Relaxed structures from a DFT study of Si on Ag's site at the 1/2⟨110⟩ edge dislocation in Ag (Fm-3m)

They can include metastable forms and reference structures, such as a clean host or a free molecule. Learned potentials proposed many of the starting structures, and made any amorphous part.

The defect in the dipole's cell (Ag743Si), relaxed in PBEsol with the first 504 atoms held:
744
Lattice="44.7243 0 0 0.0742 28.0606 2.4825 0 0 9.93" pbc="T T T"
Ag 2.851 1.278 0.74
Ag 17.828 1.309 0.727
Ag 5.831 1.37 0.713
Ag 8.823 1.406 0.7
Ag 11.834 1.407 0.698
Ag 14.84 1.382 0.706
Ag 21.371 8.113 0.733
Ag 35.686 0.871 0.828
Ag 38.652 0.923 0.821
Ag 41.619 1.02 0.801
Ag 44.594 1.149 0.772
Ag 20.813 1.187 0.76
Ag 2.205 8.219 0.763
Ag 18.615 8.267 0.823
Ag 4.942 8.344 0.886
Ag 15.89 8.344 0.969
Ag 7.666 8.354 1.034
Ag 10.408 8.318 1.119
Ag 13.159 8.323 1.093
Ag 7.291 3.689 1.427
Ag 10.323 3.689 1.405
Ag 13.361 3.683 1.412
Ag 16.388 3.652 1.448
Ag 22.384 3.413 1.539
Ag 1.283 3.509 1.516
Ag 19.396 3.549 1.497
Ag 4.277 3.631 1.471
Ag 34.165 10.188 1.512
Ag 36.99 10.206 1.524
Ag 39.812 10.262 1.542
Ag 28.304 3.215 1.581
Ag 31.247 3.175 1.585
Ag 34.188 3.17 1.587
Ag 37.128 3.201 1.586
Ag 25.353 3.294 1.567
Ag 40.073 3.27 1.574
Ag 43.03 3.377 1.551
Ag 42.62 10.367 1.566
Ag 0.684 10.513 1.605
Ag 20.121 10.562 1.635
Ag 39.712 17.345 1.584
Ag 3.462 10.659 1.667
Ag 6.243 10.733 1.748
Ag 17.342 10.686 1.708
Ag 42.49 17.479 1.653
Ag 0.55 17.631 1.697
Ag 3.353 17.748 1.724
Ag 6.171 17.817 1.743
Ag 14.646 17.824 1.748
Ag 9.02 10.729 1.817
Ag 11.79 10.718 1.832
Ag 14.562 10.723 1.789
Ag 8.997 17.844 1.758
Ag 11.822 17.844 1.761
Ag 8.808 5.973 2.09
Ag 11.844 5.965 2.076
Ag 14.892 5.957 2.115
Ag 17.975 5.896 2.209
Ag 5.738 5.956 2.161
Ag 41.464 5.625 2.344
Ag 23.972 5.651 2.331
Ag 44.409 5.737 2.311
Ag 21.005 5.773 2.288
Ag 2.676 5.865 2.253
Ag 29.819 5.511 2.363
Ag 32.726 5.492 2.366
Ag 35.631 5.503 2.367
Ag 38.542 5.545 2.361
Ag 26.904 5.562 2.354
Ag 38.371 12.588 2.378
Ag 41.173 12.672 2.41
Ag 43.964 12.809 2.443
Ag 7.437 27.154 2.445
Ag 10.408 27.176 2.444
Ag 13.383 27.163 2.445
Ag 2.026 12.96 2.481
Ag 4.818 13.067 2.527
Ag 40.976 19.775 2.482
Ag 40.269 26.726 2.541
Ag 43.249 26.849 2.509
Ag 1.503 26.981 2.479
Ag 4.472 27.089 2.455
Ag 16.354 27.112 2.452
Ag 7.614 13.105 2.576
Ag 10.404 13.104 2.605
Ag 13.193 13.098 2.594
Ag 15.985 13.076 2.55
Ag 43.745 19.926 2.555
Ag 1.839 20.052 2.575
Ag 4.688 20.14 2.578
Ag 7.549 20.188 2.581
Ag 10.413 20.203 2.584
Ag 13.275 20.193 2.583
Ag 37.287 26.649 2.564
Ag 1.36 1.215 3.238
Ag 4.34 1.331 3.207
Ag 19.32 1.252 3.226
Ag 7.325 1.394 3.187
Ag 10.328 1.41 3.181
Ag 13.339 1.399 3.183
Ag 16.335 1.353 3.197
Ag 31.307 7.837 3.17
Ag 34.17 7.833 3.171
Ag 25.595 7.933 3.179
Ag 28.447 7.867 3.174
Ag 37.033 7.854 3.174
Ag 39.893 7.911 3.177
Ag 22.768 8.042 3.195
Ag 42.737 8.008 3.181
Ag 0.821 8.142 3.21
Ag 39.749 14.986 3.238
Ag 34.2 0.86 3.31
Ag 37.169 0.891 3.308
Ag 40.134 0.966 3.295
Ag 43.105 1.082 3.269
Ag 19.987 8.192 3.252
Ag 3.578 8.291 3.299
Ag 42.539 15.107 3.282
Ag 0.601 15.26 3.319
Ag 17.251 8.322 3.375
Ag 6.304 8.363 3.445
Ag 3.395 15.386 3.351
Ag 6.198 15.457 3.383
Ag 9.004 15.478 3.409
Ag 11.808 15.476 3.415
Ag 14.612 15.46 3.395
Ag 0.195 22.325 3.434
Ag 3.134 22.431 3.405
Ag 6.052 22.502 3.391
Ag 8.961 22.537 3.387
Ag 11.866 22.54 3.388
Ag 14.774 22.515 3.392
Ag 14.527 8.338 3.522
Ag 41.941 22.197 3.485
Ag 9.034 8.334 3.572
Ag 11.785 8.315 3.603
Ag 38.895 22.092 3.571
Ag 5.781 3.67 3.93
Ag 8.806 3.692 3.894
Ag 11.843 3.686 3.887
Ag 14.876 3.675 3.91
Ag 23.871 3.349 4.037
Ag 41.549 3.32 4.047
Ag 44.516 3.442 4.017
Ag 20.892 3.481 4.002
Ag 2.778 3.575 3.977
Ag 17.894 3.609 3.955
Ag 35.578 10.193 3.999
Ag 38.402 10.228 4.015
Ag 41.218 10.309 4.035
Ag 26.83 3.249 4.058
Ag 29.776 3.19 4.066
Ag 32.718 3.168 4.068
Ag 35.658 3.181 4.069
Ag 38.599 3.23 4.064
Ag 44.016 10.436 4.065
Ag 2.073 10.59 4.115
Ag 41.101 17.405 4.104
Ag 18.733 10.634 4.151
Ag 4.852 10.708 4.189
Ag 15.952 10.715 4.233
Ag 43.88 17.557 4.16
Ag 1.949 17.695 4.195
Ag 4.76 17.789 4.216
Ag 7.584 17.835 4.234
Ag 10.41 17.846 4.244
Ag 13.234 17.837 4.239
Ag 43.327 24.556 4.23
Ag 1.575 24.684 4.197
Ag 4.529 24.784 4.176
Ag 7.472 24.844 4.168
Ag 16.298 24.805 4.175
Ag 10.412 24.866 4.168
Ag 13.353 24.854 4.169
Ag 7.633 10.738 4.27
Ag 10.406 10.721 4.314
Ag 13.175 10.72 4.3
Ag 40.337 24.427 4.273
Ag 16.433 5.937 4.64
Ag 7.278 5.972 4.6
Ag 10.327 5.968 4.559
Ag 13.363 5.963 4.571
Ag 19.499 5.839 4.736
Ag 4.199 5.92 4.693
Ag 28.363 5.532 4.842
Ag 31.273 5.498 4.847
Ag 34.178 5.494 4.849
Ag 37.086 5.52 4.848
Ag 25.441 5.602 4.827
Ag 40.001 5.581 4.837
Ag 22.495 5.708 4.795
Ag 42.932 5.678 4.812
Ag 1.173 5.801 4.769
Ag 36.968 12.568 4.845
Ag 39.773 12.623 4.877
Ag 42.57 12.736 4.909
Ag 0.633 12.886 4.944
Ag 39.609 19.711 4.902
Ag 2.988 27.04 4.948
Ag 5.954 27.127 4.931
Ag 14.869 27.143 4.93
Ag 17.839 27.069 4.942
Ag 8.922 27.17 4.926
Ag 11.896 27.174 4.927
Ag 3.421 13.022 4.986
Ag 17.383 13.045 5.007
Ag 6.216 13.094 5.035
Ag 42.354 19.851 5.01
Ag 38.779 26.68 5.037
Ag 41.759 26.784 5.008
Ag 44.739 26.916 4.976
Ag 9.01 13.107 5.078
Ag 11.798 13.101 5.087
Ag 14.588 13.092 5.058
Ag 0.425 19.994 5.052
Ag 3.261 20.101 5.06
Ag 6.118 20.168 5.062
Ag 8.981 20.199 5.065
Ag 11.844 20.201 5.067
Ag 14.705 20.178 5.064
Ag 44.594 1.149 5.736
Ag 20.813 1.187 5.725
Ag 2.851 1.278 5.705
Ag 17.828 1.309 5.692
Ag 5.831 1.37 5.678
Ag 8.823 1.406 5.665
Ag 11.834 1.407 5.663
Ag 14.84 1.382 5.671
Ag 29.877 7.848 5.654
Ag 32.739 7.832 5.652
Ag 35.602 7.84 5.655
Ag 27.019 7.895 5.659
Ag 38.464 7.878 5.658
Ag 24.177 7.982 5.667
Ag 41.318 7.954 5.66
Ag 21.371 8.113 5.698
Ag 44.147 8.07 5.673
Ag 2.206 8.219 5.728
Ag 38.352 14.95 5.695
Ag 41.145 15.039 5.744
Ag 35.686 0.87 5.793
Ag 38.651 0.923 5.786
Ag 41.619 1.02 5.766
Ag 18.615 8.267 5.788
Ag 43.932 15.184 5.784
Ag 1.997 15.329 5.818
Ag 4.796 15.429 5.849
Ag 4.942 8.344 5.851
Ag 15.89 8.344 5.934
Ag 16.013 15.44 5.86
Ag 7.601 15.472 5.88
Ag 10.407 15.479 5.898
Ag 13.21 15.471 5.89
Ag 43.437 22.262 5.939
Ag 1.668 22.382 5.9
Ag 4.594 22.471 5.879
Ag 7.507 22.523 5.871
Ag 10.414 22.542 5.87
Ag 13.32 22.531 5.872
Ag 7.666 8.354 5.999
Ag 40.428 22.137 6.005
Ag 10.408 8.318 6.084
Ag 13.159 8.323 6.058
Ag 4.277 3.631 6.436
Ag 7.291 3.689 6.392
Ag 10.324 3.689 6.37
Ag 13.361 3.683 6.378
Ag 16.388 3.652 6.413
Ag 28.304 3.215 6.546
Ag 25.353 3.294 6.532
Ag 40.073 3.27 6.54
Ag 22.384 3.413 6.504
Ag 43.03 3.377 6.516
Ag 1.283 3.509 6.481
Ag 19.396 3.549 6.462
Ag 34.165 10.188 6.477
Ag 36.99 10.206 6.489
Ag 39.812 10.262 6.507
Ag 42.62 10.367 6.531
Ag 39.712 17.345 6.549
Ag 31.247 3.175 6.55
Ag 34.188 3.17 6.552
Ag 37.128 3.201 6.55
Ag 0.684 10.512 6.57
Ag 20.121 10.562 6.6
Ag 3.462 10.659 6.632
Ag 42.49 17.479 6.618
Ag 8.942 24.859 6.65
Ag 6.243 10.733 6.713
Ag 17.343 10.687 6.673
Ag 0.55 17.631 6.662
Ag 3.353 17.748 6.689
Ag 6.171 17.817 6.708
Ag 8.997 17.844 6.723
Ag 11.822 17.844 6.725
Ag 14.646 17.824 6.713
Ag 41.834 24.489 6.733
Ag 0.092 24.622 6.695
Ag 3.054 24.738 6.667
Ag 6.001 24.819 6.653
Ag 14.825 24.834 6.654
Ag 11.883 24.864 6.651
Ag 9.02 10.73 6.781
Ag 11.79 10.718 6.797
Ag 14.563 10.723 6.754
Ag 38.835 24.379 6.779
Ag 11.843 5.965 7.041
Ag 5.738 5.956 7.126
Ag 8.807 5.973 7.055
Ag 14.893 5.957 7.08
Ag 2.676 5.865 7.218
Ag 17.974 5.896 7.174
Ag 29.819 5.511 7.328
Ag 32.726 5.492 7.331
Ag 35.631 5.503 7.332
Ag 38.542 5.546 7.326
Ag 26.904 5.562 7.319
Ag 41.464 5.625 7.309
Ag 23.972 5.651 7.296
Ag 44.409 5.737 7.276
Ag 21.005 5.773 7.252
Ag 38.371 12.589 7.343
Ag 41.173 12.673 7.375
Ag 43.964 12.809 7.408
Ag 2.026 12.96 7.446
Ag 40.976 19.775 7.447
Ag 1.503 26.981 7.444
Ag 4.472 27.089 7.42
Ag 16.354 27.112 7.416
Ag 7.437 27.154 7.41
Ag 10.408 27.176 7.409
Ag 13.383 27.163 7.411
Ag 4.818 13.067 7.492
Ag 7.614 13.105 7.541
Ag 15.985 13.076 7.515
Ag 43.745 19.926 7.52
Ag 1.839 20.052 7.54
Ag 4.688 20.14 7.543
Ag 7.549 20.188 7.546
Ag 10.413 20.203 7.549
Ag 13.275 20.193 7.548
Ag 37.287 26.649 7.529
Ag 40.269 26.726 7.506
Ag 43.249 26.849 7.474
Ag 10.404 13.104 7.57
Ag 13.192 13.098 7.559
Ag 10.327 1.41 8.146
Ag 13.339 1.398 8.148
Ag 31.307 7.837 8.135
Ag 34.17 7.833 8.136
Ag 25.595 7.933 8.144
Ag 28.447 7.867 8.139
Ag 37.033 7.854 8.139
Ag 39.893 7.911 8.141
Ag 42.737 8.008 8.146
Ag 43.105 1.082 8.234
Ag 1.36 1.215 8.203
Ag 4.34 1.331 8.172
Ag 19.32 1.252 8.191
Ag 7.325 1.394 8.152
Ag 16.335 1.353 8.162
Ag 22.768 8.043 8.16
Ag 0.821 8.142 8.175
Ag 19.987 8.192 8.217
Ag 39.749 14.986 8.203
Ag 42.539 15.107 8.247
Ag 34.2 0.86 8.275
Ag 37.169 0.891 8.273
Ag 40.134 0.966 8.26
Ag 3.578 8.291 8.264
Ag 17.251 8.322 8.34
Ag 0.601 15.26 8.284
Ag 3.395 15.386 8.316
Ag 6.198 15.457 8.348
Ag 6.304 8.363 8.41
Ag 9.004 15.478 8.374
Ag 11.808 15.476 8.38
Ag 14.612 15.46 8.36
Ag 41.941 22.198 8.45
Ag 0.196 22.325 8.399
Ag 3.134 22.43 8.37
Ag 6.052 22.502 8.356
Ag 8.961 22.537 8.352
Ag 11.866 22.54 8.353
Ag 14.774 22.515 8.357
Ag 9.034 8.333 8.537
Ag 14.527 8.338 8.487
Ag 38.895 22.092 8.536
Ag 11.785 8.315 8.568
Ag 2.778 3.575 8.942
Ag 17.894 3.609 8.92
Ag 5.782 3.67 8.895
Ag 8.805 3.692 8.86
Ag 11.843 3.686 8.852
Ag 14.877 3.675 8.874
Ag 26.83 3.249 9.023
Ag 29.776 3.19 9.031
Ag 32.718 3.168 9.033
Ag 35.658 3.181 9.034
Ag 38.599 3.23 9.029
Ag 23.871 3.349 9.002
Ag 41.55 3.319 9.012
Ag 44.516 3.442 8.982
Ag 20.893 3.481 8.967
Ag 35.578 10.193 8.964
Ag 38.402 10.228 8.98
Ag 41.218 10.309 9
Ag 44.016 10.436 9.03
Ag 2.073 10.59 9.08
Ag 18.732 10.634 9.116
Ag 41.101 17.405 9.068
Ag 43.88 17.557 9.124
Ag 4.529 24.783 9.141
Ag 7.472 24.844 9.133
Ag 16.298 24.805 9.14
Ag 10.413 24.866 9.133
Ag 13.353 24.854 9.134
Ag 4.852 10.708 9.154
Ag 7.633 10.737 9.235
Ag 15.952 10.715 9.198
Ag 1.949 17.695 9.159
Ag 4.761 17.789 9.18
Ag 7.584 17.835 9.198
Ag 10.41 17.847 9.208
Ag 13.234 17.837 9.203
Ag 40.337 24.427 9.238
Ag 43.327 24.556 9.195
Ag 1.575 24.684 9.162
Ag 10.405 10.721 9.279
Ag 13.175 10.721 9.265
Ag 10.328 5.968 9.524
Ag 13.363 5.963 9.535
Ag 16.434 5.937 9.606
Ag 7.278 5.973 9.566
Ag 1.173 5.801 9.734
Ag 19.5 5.839 9.701
Ag 4.199 5.92 9.658
Ag 28.363 5.532 9.807
Ag 31.273 5.498 9.812
Ag 34.178 5.494 9.814
Ag 37.086 5.52 9.813
Ag 25.441 5.602 9.792
Ag 40.001 5.581 9.802
Ag 22.495 5.708 9.76
Ag 42.932 5.678 9.777
Ag 36.968 12.568 9.81
Ag 39.773 12.623 9.842
Ag 42.57 12.736 9.874
Ag 0.633 12.886 9.909
Ag 39.609 19.711 9.866
Ag 44.739 26.916 9.94
Ag 2.988 27.04 9.912
Ag 5.954 27.127 9.895
Ag 14.869 27.143 9.894
Ag 17.839 27.069 9.906
Ag 8.921 27.17 9.89
Ag 11.896 27.174 9.892
Ag 3.421 13.022 9.951
Ag 17.383 13.045 9.972
Ag 6.216 13.094 10
Ag 9.01 13.106 10.043
Ag 14.588 13.092 10.023
Ag 42.354 19.851 9.974
Ag 0.425 19.994 10.016
Ag 3.261 20.101 10.024
Ag 6.118 20.168 10.026
Ag 8.981 20.199 10.029
Ag 11.844 20.201 10.031
Ag 14.705 20.178 10.028
Ag 38.779 26.68 10.001
Ag 41.759 26.784 9.972
Ag 11.798 13.101 10.052
Ag 29.877 7.848 10.619
Ag 32.739 7.832 10.617
Ag 35.602 7.84 10.62
Ag 27.019 7.895 10.624
Ag 38.464 7.878 10.623
Ag 24.177 7.982 10.632
Ag 41.318 7.954 10.625
Ag 44.147 8.07 10.638
Ag 38.352 14.95 10.66
Ag 41.145 15.039 10.708
Ag 43.932 15.184 10.748
Ag 1.997 15.329 10.782
Ag 4.796 15.429 10.813
Ag 16.014 15.439 10.824
Ag 7.601 15.472 10.844
Ag 4.595 22.471 10.843
Ag 7.507 22.523 10.835
Ag 10.414 22.542 10.834
Ag 13.32 22.531 10.836
Ag 10.406 15.479 10.862
Ag 13.21 15.471 10.854
Ag 43.437 22.262 10.903
Ag 1.668 22.382 10.864
Ag 40.428 22.137 10.969
Ag 3.054 24.739 11.631
Ag 6.002 24.819 11.617
Ag 14.825 24.834 11.618
Ag 8.943 24.859 11.614
Ag 11.883 24.864 11.615
Ag 38.835 24.379 11.743
Ag 41.834 24.489 11.697
Ag 0.092 24.622 11.659
Ag 26.77 0.939 0.817
Ag 29.734 0.877 0.825
Ag 32.707 0.856 0.824
Ag 23.8 1.048 0.792
Ag 28.518 10.222 1.528
Ag 31.339 10.196 1.512
Ag 25.703 10.289 1.553
Ag 22.904 10.409 1.585
Ag 25.843 17.397 1.602
Ag 23.066 17.53 1.666
Ag 20.278 17.671 1.703
Ag 17.469 17.77 1.727
Ag 32.732 19.724 2.138
Ag 29.942 19.735 2.179
Ag 35.502 19.689 2.205
Ag 32.76 12.56 2.336
Ag 35.565 12.559 2.349
Si 27.305 19.65 2.331
Ag 38.239 19.675 2.345
Ag 27.155 12.61 2.386
Ag 29.957 12.574 2.352
Ag 24.358 12.708 2.422
Ag 21.567 12.854 2.457
Ag 18.78 12.997 2.501
Ag 24.671 19.827 2.504
Ag 25.301 26.741 2.53
Ag 22.306 26.886 2.5
Ag 19.326 27.015 2.47
Ag 21.85 19.966 2.565
Ag 19.002 20.08 2.578
Ag 16.14 20.155 2.58
Ag 31.264 26.622 2.565
Ag 34.287 26.626 2.571
Ag 28.273 26.652 2.557
Ag 31.371 14.94 3.149
Ag 34.16 14.931 3.148
Ag 36.953 14.933 3.186
Ag 25.787 15.018 3.244
Ag 28.581 14.956 3.19
Ag 28.25 0.902 3.306
Ag 31.218 0.862 3.307
Ag 25.285 0.989 3.287
Ag 22.31 1.114 3.256
Ag 22.996 15.143 3.288
Ag 20.211 15.3 3.325
Ag 17.415 15.407 3.36
Ag 20.628 22.356 3.429
Ag 17.692 22.453 3.404
Ag 26.675 22.001 3.53
Ag 23.597 22.223 3.477
Ag 35.822 22.059 3.648
Ag 29.786 22.097 3.667
Ag 32.788 22.072 3.674
Ag 32.769 17.321 3.913
Ag 35.541 17.301 3.945
Ag 27.108 10.248 4.023
Ag 29.927 10.205 4.001
Ag 32.751 10.19 3.992
Ag 27.218 17.341 4.024
Ag 30.004 17.315 3.952
Ag 38.32 17.309 4.023
Ag 24.301 10.34 4.05
Ag 21.511 10.483 4.09
Ag 24.428 17.424 4.122
Ag 21.662 17.599 4.167
Ag 18.87 17.725 4.198
Ag 16.058 17.802 4.221
Ag 25.242 24.414 4.246
Ag 22.225 24.588 4.221
Ag 19.252 24.716 4.191
Ag 28.21 24.337 4.303
Ag 34.302 24.346 4.344
Ag 31.272 24.363 4.346
Ag 37.329 24.351 4.318
Ag 31.376 19.725 4.622
Ag 34.137 19.71 4.64
Ag 28.612 19.714 4.666
Ag 28.555 12.587 4.848
Ag 31.358 12.563 4.823
Ag 34.163 12.555 4.821
Ag 36.88 19.672 4.751
Ag 25.755 12.651 4.885
Ag 22.961 12.774 4.922
Ag 25.921 19.703 4.941
Ag 20.174 12.932 4.961
Ag 23.199 19.888 5.03
Ag 29.76 26.633 5.046
Ag 26.782 26.689 5.028
Ag 23.811 26.803 4.991
Ag 20.818 26.952 4.966
Ag 20.404 20.028 5.056
Ag 17.564 20.123 5.061
Ag 32.783 26.631 5.054
Ag 35.792 26.632 5.051
Ag 29.977 14.941 5.648
Ag 32.767 14.933 5.625
Ag 35.557 14.928 5.646
Ag 27.184 14.976 5.697
Ag 26.769 0.94 5.783
Ag 29.734 0.877 5.79
Ag 32.709 0.858 5.79
Ag 23.797 1.052 5.757
Ag 24.39 15.063 5.754
Ag 21.607 15.228 5.791
Ag 18.814 15.361 5.826
Ag 22.105 22.299 5.934
Ag 19.155 22.411 5.897
Ag 16.231 22.489 5.878
Ag 25.126 22.154 5.986
Ag 28.214 22.079 6.105
Ag 34.301 22.064 6.148
Ag 37.356 22.065 6.098
Ag 31.277 22.076 6.158
Ag 31.388 17.317 6.405
Ag 34.156 17.31 6.403
Ag 28.517 10.222 6.493
Ag 31.339 10.193 6.478
Ag 25.702 10.289 6.518
Ag 28.611 17.322 6.456
Ag 36.931 17.296 6.464
Ag 22.903 10.406 6.551
Ag 25.829 17.36 6.561
Ag 23.057 17.521 6.633
Ag 20.272 17.669 6.667
Ag 17.467 17.77 6.694
Ag 23.728 24.517 6.712
Ag 20.736 24.659 6.687
Ag 17.773 24.766 6.664
Ag 35.818 24.343 6.818
Ag 26.722 24.392 6.769
Ag 29.742 24.351 6.813
Ag 32.787 24.352 6.831
Ag 30.013 19.712 7.115
Ag 32.767 19.72 7.101
Ag 35.516 19.69 7.169
Ag 27.154 12.61 7.349
Ag 29.957 12.568 7.315
Ag 32.761 12.555 7.301
Ag 35.566 12.558 7.314
Ag 27.302 19.692 7.303
Ag 38.245 19.675 7.311
Ag 24.356 12.703 7.389
Ag 21.568 12.856 7.423
Ag 19.327 27.016 7.435
Ag 18.78 12.998 7.466
Ag 24.59 19.811 7.491
Ag 21.813 19.965 7.533
Ag 18.988 20.081 7.545
Ag 16.136 20.155 7.546
Ag 31.272 26.629 7.532
Ag 34.29 26.627 7.538
Ag 28.272 26.655 7.528
Ag 25.294 26.752 7.497
Ag 22.313 26.883 7.46
Ag 31.374 14.931 8.113
Ag 34.161 14.928 8.114
Ag 22.307 1.118 8.224
Ag 28.582 14.945 8.151
Ag 36.954 14.933 8.152
Ag 25.786 15.007 8.212
Ag 28.253 0.903 8.27
Ag 31.22 0.862 8.272
Ag 25.286 0.99 8.254
Ag 23.001 15.151 8.256
Ag 20.213 15.302 8.291
Ag 17.416 15.408 8.326
Ag 23.596 22.236 8.431
Ag 20.624 22.36 8.396
Ag 17.691 22.455 8.369
Ag 26.639 22.108 8.522
Ag 29.742 22.064 8.622
Ag 32.789 22.069 8.636
Ag 35.823 22.059 8.614
Ag 30.004 17.303 8.902
Ag 32.773 17.314 8.879
Ag 35.542 17.3 8.911
Ag 29.927 10.206 8.967
Ag 32.751 10.19 8.959
Ag 24.301 10.342 9.017
Ag 27.108 10.25 8.988
Ag 27.224 17.317 8.984
Ag 38.321 17.309 8.989
Ag 21.511 10.485 9.056
Ag 24.453 17.447 9.086
Ag 21.671 17.602 9.135
Ag 18.874 17.726 9.164
Ag 16.058 17.802 9.186
Ag 25.216 24.46 9.223
Ag 22.225 24.595 9.182
Ag 19.251 24.717 9.156
Ag 28.225 24.34 9.284
Ag 31.261 24.346 9.305
Ag 34.302 24.344 9.311
Ag 37.329 24.352 9.283
Ag 31.393 19.716 9.585
Ag 34.144 19.709 9.609
Ag 28.678 19.665 9.669
Ag 36.882 19.672 9.72
Ag 28.555 12.59 9.816
Ag 31.356 12.567 9.789
Ag 34.162 12.556 9.787
Ag 25.756 12.654 9.854
Ag 22.963 12.783 9.888
Ag 20.175 12.933 9.926
Ag 25.994 19.754 9.934
Ag 20.816 26.954 9.93
Ag 23.225 19.896 9.997
Ag 20.415 20.029 10.026
Ag 17.568 20.123 10.029
Ag 29.767 26.631 10.011
Ag 32.779 26.625 10.018
Ag 35.791 26.632 10.017
Ag 26.787 26.691 9.998
Ag 23.801 26.818 9.964
Ag 32.763 14.937 10.591
Ag 35.555 14.928 10.611
Ag 29.972 14.955 10.616
Ag 27.184 14.982 10.67
Ag 24.396 15.087 10.72
Ag 21.608 15.231 10.756
Ag 18.816 15.362 10.791
Ag 16.231 22.488 10.844
Ag 25.075 22.194 10.939
Ag 22.103 22.302 10.894
Ag 19.156 22.411 10.863
Ag 28.179 21.998 11.078
Ag 31.273 22.066 11.11
Ag 34.298 22.064 11.115
Ag 37.355 22.067 11.063
Ag 28.598 17.345 11.441
Ag 31.373 17.332 11.369
Ag 34.148 17.313 11.371
Ag 36.927 17.297 11.428
Ag 17.772 24.765 11.629
Ag 26.729 24.366 11.733
Ag 23.711 24.529 11.691
Ag 20.733 24.659 11.652
Ag 29.725 24.325 11.767
Ag 32.78 24.347 11.793
Ag 35.817 24.343 11.782
